Relaxed structures from a DFT study of the reaction GeH3SiH3(g) + H* → SiH3* + GeH4(g) (exchange with a surface group; the molecule's Si atom gives one of its own H atoms to the leaving group, and takes the surface's) at a surface Si atom on H-covered Si(110)

They can include metastable forms, forms that only their symmetry keeps from distorting, and reference structures, such as a clean host or a free molecule. Many lattices were held, and may come from another functional. Learned potentials proposed many of the starting structures, and made any amorphous part.

A slab (1 Ge, 30 H and 61 Si atoms), relaxed in r2SCAN+rVV10 with the first 24 atoms held:
92
Lattice="11.5311 0 0 0 10.8716 0 0 0 27.5" pbc="T T F"
H 0 0.499 6
H 3.844 0.499 6
H 7.687 0.499 6
H 1.922 3.578 6
H 5.766 3.578 6
H 9.609 3.578 6
H 0 5.934 6
H 3.844 5.934 6
H 7.687 5.934 6
H 1.922 9.014 6
H 5.766 9.014 6
H 9.609 9.014 6
Si 0 1.359 7.217
Si 3.844 1.359 7.217
Si 7.687 1.359 7.217
Si 1.922 2.718 7.217
Si 5.766 2.718 7.217
Si 9.609 2.718 7.217
Si 0 6.795 7.217
Si 3.844 6.795 7.217
Si 7.687 6.795 7.217
Si 1.922 8.154 7.217
Si 5.766 8.154 7.217
Si 9.609 8.154 7.217
Si 1.922 4.077 9.127
Si 5.767 4.078 9.125
Si 9.611 4.076 9.129
Si 0.001 5.434 9.127
Si 3.845 5.434 9.126
Si 7.69 5.435 9.128
Si 1.922 9.513 9.128
Si 5.767 9.514 9.127
Si 9.61 9.513 9.127
Si 0.001 10.869 9.127
Si 3.844 10.87 9.128
Si 7.689 10.87 9.126
Si 0.002 1.354 11.046
Si 3.845 1.357 11.048
Si 7.689 1.357 11.044
Si 1.922 2.714 11.042
Si 5.767 2.714 11.039
Si 9.611 2.714 11.045
Si 0.001 6.796 11.042
Si 3.845 6.797 11.04
Si 7.688 6.797 11.044
Si 1.923 8.154 11.047
Si 5.766 8.155 11.046
Si 9.61 8.153 11.043
Si 3.845 0.005 12.975
Si 1.922 4.078 12.955
Si 5.77 4.076 12.952
Si 9.613 4.076 12.961
Si 0.002 5.436 12.958
Si 3.847 5.432 12.952
Si 7.691 5.435 12.959
Si 1.928 9.506 12.973
Si 5.766 9.514 12.967
Si 9.612 9.51 12.963
Si 0.005 10.865 12.965
Si 7.691 10.868 12.961
Si 0.003 1.367 14.869
Si 3.846 1.385 14.883
Si 7.69 1.367 14.866
Si 1.918 2.72 14.869
Si 5.776 2.718 14.864
Si 9.613 2.708 14.87
Si 0 6.796 14.871
Si 3.853 6.79 14.865
Si 7.691 6.799 14.87
Si 1.928 8.13 14.882
Si 5.769 8.139 14.87
Si 9.613 8.14 14.87
H 0.008 0.499 16.086
H 3.846 0.516 16.099
H 7.685 0.498 16.083
H 1.894 3.607 16.073
H 5.8 3.606 16.065
H 9.611 3.579 16.085
H 3.872 5.897 16.064
H 7.69 5.927 16.084
H 11.516 5.912 16.076
H 1.932 9.006 16.093
H 5.764 9.006 16.088
H 9.614 9.011 16.085
H 3.873 3.405 17.822
H 1.995 6.776 17.844
H 5.177 5.268 18.638
Si 3.985 4.423 18.896
H 0.782 4.886 18.868
Ge 2.033 5.756 18.98
H 4.16 3.727 20.196
H 1.961 6.518 20.302

A slab (1 Ge, 30 H and 61 Si atoms), relaxed in r2SCAN+rVV10 with the first 24 atoms held:
92
Lattice="11.5311 0 0 0 10.8716 0 0 0 27.5" pbc="T T F"
H 0 0.499 6
H 3.844 0.499 6
H 7.687 0.499 6
H 1.922 3.578 6
H 5.766 3.578 6
H 9.609 3.578 6
H 0 5.934 6
H 3.844 5.934 6
H 7.687 5.934 6
H 1.922 9.014 6
H 5.766 9.014 6
H 9.609 9.014 6
Si 0 1.359 7.217
Si 3.844 1.359 7.217
Si 7.687 1.359 7.217
Si 1.922 2.718 7.217
Si 5.766 2.718 7.217
Si 9.609 2.718 7.217
Si 0 6.795 7.217
Si 3.844 6.795 7.217
Si 7.687 6.795 7.217
Si 1.922 8.154 7.217
Si 5.766 8.154 7.217
Si 9.609 8.154 7.217
Si 3.845 0 9.126
Si 7.686 0.001 9.127
Si 1.923 4.078 9.126
Si 5.766 4.076 9.136
Si 9.607 4.077 9.127
Si 0 5.431 9.126
Si 3.844 5.433 9.126
Si 7.687 5.434 9.126
Si 1.923 9.514 9.127
Si 5.765 9.514 9.128
Si 9.608 9.514 9.127
Si 0 10.87 9.127
Si 0 1.367 11.038
Si 3.847 1.362 11.041
Si 7.683 1.362 11.044
Si 1.924 2.72 11.044
Si 9.606 2.72 11.044
Si 0 6.789 11.041
Si 3.844 6.791 11.044
Si 7.687 6.792 11.043
Si 1.92 8.148 11.04
Si 5.765 8.149 11.043
Si 9.611 8.148 11.039
Si 5.766 2.726 11.069
Si 1.914 9.519 12.946
Si 9.616 9.519 12.946
Si 3.842 10.86 12.945
Si 7.687 10.859 12.949
Si -0.001 0.011 12.954
Si 1.92 4.077 12.964
Si 5.765 4.085 13.005
Si 9.608 4.077 12.965
Si -0.001 5.436 12.964
Si 3.839 5.439 12.968
Si 7.69 5.44 12.968
Si 5.764 9.501 12.964
Si 3.844 1.353 14.846
Si -0.001 1.369 14.87
Si 7.685 1.35 14.853
Si 1.927 2.703 14.867
Si 5.765 2.696 14.914
Si 9.602 2.702 14.869
Si -0.001 6.815 14.866
Si 3.822 6.819 14.867
Si 7.707 6.82 14.867
Si 5.763 8.137 14.883
Si 1.911 8.168 14.859
Si 9.618 8.168 14.859
H 0 0.49 16.079
H 3.83 0.477 16.056
H 7.696 0.48 16.068
H 1.94 3.573 16.083
H 9.591 3.572 16.085
H 3.763 5.949 16.078
H 7.765 5.949 16.077
H -0.001 5.951 16.085
H 1.912 9.041 16.073
H 5.762 9.021 16.089
H 9.619 9.04 16.073
Si 5.768 3.641 17.074
H 5.762 5.12 17.126
H 4.563 3.144 17.792
H 6.975 3.15 17.79
H 5.896 0.29 17.893
H 3.56 0.033 18.707
Ge 5.027 10.671 19.045
H 5.271 9.182 19.258
H 5.385 0.563 20.313

A slab (1 Ge, 30 H and 61 Si atoms), relaxed in r2SCAN+rVV10 with the first 24 atoms held:
92
Lattice="11.5311 0 0 0 10.8716 0 0 0 27.5" pbc="T T F"
H 0 0.499 6
H 3.844 0.499 6
H 7.687 0.499 6
H 1.922 3.578 6
H 5.766 3.578 6
H 9.609 3.578 6
H 0 5.934 6
H 3.844 5.934 6
H 7.687 5.934 6
H 1.922 9.014 6
H 5.766 9.014 6
H 9.609 9.014 6
Si 0 1.359 7.217
Si 3.844 1.359 7.217
Si 7.687 1.359 7.217
Si 1.922 2.718 7.217
Si 5.766 2.718 7.217
Si 9.609 2.718 7.217
Si 0 6.795 7.217
Si 3.844 6.795 7.217
Si 7.687 6.795 7.217
Si 1.922 8.154 7.217
Si 5.766 8.154 7.217
Si 9.609 8.154 7.217
Si 3.844 -0.001 9.128
Si 1.922 4.078 9.128
Si 5.767 4.08 9.125
Si 9.61 4.078 9.129
Si 0.001 5.434 9.129
Si 3.846 5.436 9.128
Si 7.689 5.435 9.128
Si 1.921 9.512 9.128
Si 5.767 9.514 9.128
Si 9.61 9.512 9.128
Si 0.002 10.87 9.128
Si 7.689 10.87 9.126
Si 0.002 1.358 11.045
Si 3.846 1.358 11.046
Si 7.69 1.358 11.043
Si 1.924 2.717 11.046
Si 5.768 2.716 11.038
Si 9.612 2.716 11.043
Si 0.001 6.795 11.046
Si 3.845 6.797 11.043
Si 7.689 6.797 11.047
Si 1.923 8.154 11.046
Si 5.767 8.157 11.047
Si 9.611 8.155 11.047
Si 0.001 0 12.966
Si 3.846 0.003 12.968
Si 7.689 0.002 12.964
Si 1.924 4.076 12.961
Si 5.768 4.076 12.952
Si 9.612 4.077 12.962
Si 0.002 5.435 12.963
Si 3.846 5.435 12.959
Si 7.69 5.436 12.962
Si 1.925 9.516 12.965
Si 5.769 9.513 12.968
Si 9.611 9.512 12.967
Si 0.002 1.369 14.873
Si 3.843 1.372 14.879
Si 7.692 1.37 14.875
Si 1.922 2.712 14.873
Si 5.767 2.708 14.859
Si 9.613 2.712 14.872
Si 0.004 6.803 14.872
Si 3.844 6.803 14.867
Si 7.688 6.799 14.876
Si 1.924 8.146 14.871
Si 5.767 8.142 14.877
Si 9.61 8.14 14.875
H 0.001 0.497 16.087
H 3.842 0.496 16.09
H 7.691 0.488 16.082
H 1.918 3.59 16.083
H 5.768 3.612 16.051
H 9.619 3.591 16.081
H 0.011 5.932 16.086
H 3.831 5.926 16.076
H 7.688 5.92 16.086
H 1.929 9.016 16.087
H 5.769 9.015 16.091
H 9.611 9.012 16.089
H 7.676 2.934 17.932
H 3.683 3.976 17.981
H 5.887 1.34 18.179
H 5.513 5.608 18.238
Si 6.502 2.56 18.759
Ge 4.918 4.323 18.81
H 6.973 2.249 20.132
H 4.461 4.617 20.239

A slab (1 Ge, 30 H and 61 Si atoms), relaxed in r2SCAN+rVV10 with the first 24 atoms held:
92
Lattice="11.5311 0 0 0 10.8716 0 0 0 27.5" pbc="T T F"
H 0 0.499 6
H 3.844 0.499 6
H 7.687 0.499 6
H 1.922 3.578 6
H 5.766 3.578 6
H 9.609 3.578 6
H 0 5.934 6
H 3.844 5.934 6
H 7.687 5.934 6
H 1.922 9.014 6
H 5.766 9.014 6
H 9.609 9.014 6
Si 0 1.359 7.217
Si 3.844 1.359 7.217
Si 7.687 1.359 7.217
Si 1.922 2.718 7.217
Si 5.766 2.718 7.217
Si 9.609 2.718 7.217
Si 0 6.795 7.217
Si 3.844 6.795 7.217
Si 7.687 6.795 7.217
Si 1.922 8.154 7.217
Si 5.766 8.154 7.217
Si 9.609 8.154 7.217
Si 1.923 4.077 9.128
Si 5.766 4.078 9.126
Si 9.61 4.077 9.128
Si 0.001 5.434 9.128
Si 3.844 5.435 9.128
Si 7.689 5.434 9.127
Si 1.922 9.513 9.129
Si 5.766 9.514 9.127
Si 9.61 9.514 9.127
Si 0.001 10.87 9.128
Si 3.844 10.871 9.128
Si 7.688 10.87 9.128
Si 0.002 1.357 11.046
Si 3.846 1.358 11.046
Si 7.689 1.358 11.046
Si 1.923 2.716 11.045
Si 5.768 2.717 11.043
Si 9.61 2.716 11.045
Si 0.001 6.793 11.045
Si 3.845 6.795 11.045
Si 7.688 6.796 11.041
Si 1.923 8.152 11.046
Si 5.767 8.154 11.044
Si 9.611 8.152 11.042
Si 7.691 0 12.967
Si 1.923 4.075 12.964
Si 5.769 4.078 12.96
Si 9.61 4.076 12.963
Si 0.001 5.434 12.963
Si 3.845 5.434 12.963
Si 7.69 5.438 12.959
Si 1.924 9.51 12.966
Si 5.769 9.512 12.964
Si 9.611 9.511 12.959
Si 0.002 10.869 12.964
Si 3.846 10.869 12.964
Si 0.001 1.366 14.872
Si 3.848 1.368 14.871
Si 7.69 1.37 14.876
Si 1.923 2.707 14.872
Si 5.768 2.712 14.867
Si 9.612 2.711 14.873
Si 0.001 6.801 14.874
Si 3.847 6.799 14.873
Si 7.691 6.81 14.866
Si 1.924 8.14 14.876
Si 5.765 8.145 14.872
Si 9.615 8.149 14.872
H 3.853 0.498 16.087
H 7.687 0.497 16.09
H 11.53 0.495 16.086
H 1.922 3.579 16.086
H 5.761 3.588 16.078
H 9.618 3.588 16.084
H 3.851 5.926 16.087
H 7.691 5.916 16.066
H 11.53 5.925 16.085
H 1.924 9.012 16.09
H 5.76 9.021 16.083
H 9.619 9.037 16.073
H 7.737 4.183 18.014
H 7.56 8.23 17.972
H 9.702 7.035 18.234
H 5.724 5.363 18.637
Ge 8.314 7.227 18.845
Si 7.157 5.16 18.968
H 8.492 7.849 20.229
H 7.257 4.603 20.339

A slab (1 Ge, 30 H and 61 Si atoms), relaxed in r2SCAN+rVV10 with the first 24 atoms held:
92
Lattice="11.5311 0 0 0 10.8716 0 0 0 27.5" pbc="T T F"
H 0 0.499 6
H 3.844 0.499 6
H 7.687 0.499 6
H 1.922 3.578 6
H 5.766 3.578 6
H 9.609 3.578 6
H 0 5.934 6
H 3.844 5.934 6
H 7.687 5.934 6
H 1.922 9.014 6
H 5.766 9.014 6
H 9.609 9.014 6
Si 0 1.359 7.217
Si 3.844 1.359 7.217
Si 7.687 1.359 7.217
Si 1.922 2.718 7.217
Si 5.766 2.718 7.217
Si 9.609 2.718 7.217
Si 0 6.795 7.217
Si 3.844 6.795 7.217
Si 7.687 6.795 7.217
Si 1.922 8.154 7.217
Si 5.766 8.154 7.217
Si 9.609 8.154 7.217
Si 0 -0.001 9.128
Si 1.921 4.078 9.128
Si 5.765 4.08 9.124
Si 9.61 4.078 9.128
Si 0 5.435 9.128
Si 3.842 5.435 9.128
Si 7.688 5.435 9.127
Si 1.922 9.513 9.128
Si 5.766 9.514 9.127
Si 9.61 9.513 9.128
Si 3.843 10.87 9.127
Si 7.689 10.87 9.127
Si 0.001 1.358 11.046
Si 3.845 1.359 11.043
Si 7.689 1.36 11.042
Si 1.923 2.717 11.045
Si 5.767 2.717 11.037
Si 9.61 2.717 11.045
Si 0 6.795 11.046
Si 3.845 6.795 11.045
Si 7.688 6.795 11.044
Si 1.923 8.153 11.045
Si 5.767 8.154 11.045
Si 9.609 8.154 11.045
Si 0.001 -0.001 12.964
Si 3.845 0.001 12.963
Si 7.689 0.004 12.962
Si 1.923 4.076 12.963
Si 5.768 4.074 12.953
Si 9.611 4.075 12.964
Si 0.002 5.435 12.964
Si 3.846 5.433 12.962
Si 7.689 5.433 12.962
Si 1.924 9.513 12.963
Si 5.768 9.515 12.963
Si 9.609 9.513 12.964
Si 0.002 1.367 14.872
Si 3.845 1.368 14.872
Si 7.689 1.37 14.874
Si 1.923 2.709 14.873
Si 5.765 2.711 14.862
Si 9.612 2.709 14.875
Si 0.004 6.804 14.87
Si 3.849 6.802 14.87
Si 7.689 6.8 14.871
Si 1.926 8.143 14.87
Si 5.769 8.144 14.87
Si 9.611 8.143 14.871
H 0.003 0.495 16.086
H 3.847 0.493 16.083
H 7.688 0.482 16.076
H 1.924 3.581 16.087
H 5.757 3.612 16.055
H 9.619 3.588 16.084
H 0.003 5.933 16.085
H 3.849 5.932 16.085
H 7.687 5.928 16.085
H 1.927 9.014 16.085
H 5.769 9.015 16.085
H 9.61 9.013 16.086
H 7.773 2.703 17.933
H 5.663 1.532 18.016
Si 6.554 2.467 18.747
H 5.847 3.757 18.935
H 7.821 0.184 20.659
Ge 7.148 1.542 20.839
H 8.118 2.456 21.584
H 5.914 1.346 21.717

A slab (26 H and 61 Si atoms), relaxed in r2SCAN+rVV10 with the first 24 atoms held:
87
Lattice="11.5311 0 0 0 10.8716 0 0 0 27.5" pbc="T T F"
H 0 0.499 6
H 3.844 0.499 6
H 7.687 0.499 6
H 1.922 3.578 6
H 5.766 3.578 6
H 9.609 3.578 6
H 0 5.934 6
H 3.844 5.934 6
H 7.687 5.934 6
H 1.922 9.014 6
H 5.766 9.014 6
H 9.609 9.014 6
Si 0 1.359 7.217
Si 3.844 1.359 7.217
Si 7.687 1.359 7.217
Si 1.922 2.718 7.217
Si 5.766 2.718 7.217
Si 9.609 2.718 7.217
Si 0 6.795 7.217
Si 3.844 6.795 7.217
Si 7.687 6.795 7.217
Si 1.922 8.154 7.217
Si 5.766 8.154 7.217
Si 9.609 8.154 7.217
Si 3.844 0 9.127
Si 7.685 0 9.127
Si 1.923 4.078 9.126
Si 5.766 4.075 9.135
Si 9.607 4.077 9.127
Si -0.001 5.431 9.125
Si 3.845 5.433 9.125
Si 7.686 5.433 9.126
Si 1.921 9.514 9.126
Si 5.765 9.513 9.128
Si 9.608 9.514 9.126
Si -0.001 10.87 9.126
Si 0 1.366 11.036
Si 3.847 1.36 11.044
Si 7.683 1.359 11.044
Si 1.924 2.718 11.042
Si 9.606 2.717 11.043
Si -0.001 6.789 11.04
Si 3.843 6.793 11.041
Si 7.686 6.793 11.041
Si 1.919 8.149 11.038
Si 5.765 8.15 11.043
Si 9.61 8.149 11.039
Si 5.765 2.724 11.065
Si 1.914 9.519 12.946
Si 9.616 9.518 12.946
Si 11.53 0.01 12.952
Si 1.919 4.074 12.962
Si 5.764 4.088 12.995
Si 9.608 4.074 12.962
Si 3.837 5.438 12.962
Si 7.691 5.439 12.963
Si 11.529 5.434 12.962
Si 5.765 9.498 12.967
Si 3.843 10.86 12.951
Si 7.686 10.859 12.952
Si 3.847 1.355 14.853
Si 7.679 1.355 14.854
Si 11.529 1.368 14.868
Si 1.927 2.701 14.868
Si 5.764 2.706 14.904
Si 9.6 2.702 14.868
Si -0.001 6.812 14.863
Si 3.819 6.815 14.862
Si 7.708 6.815 14.862
Si 5.764 8.129 14.882
Si 1.91 8.165 14.855
Si 9.618 8.164 14.857
H 3.848 0.491 16.073
H 7.679 0.491 16.074
H 11.529 0.489 16.076
H 1.937 3.573 16.082
H 9.593 3.574 16.082
H 0 5.948 16.083
H 3.754 5.944 16.071
H 7.771 5.942 16.071
H 1.91 9.035 16.07
H 5.764 9.007 16.091
H 9.619 9.035 16.071
Si 5.768 3.663 17.06
H 5.755 5.142 17.102
H 4.569 3.161 17.782
H 6.982 3.183 17.772
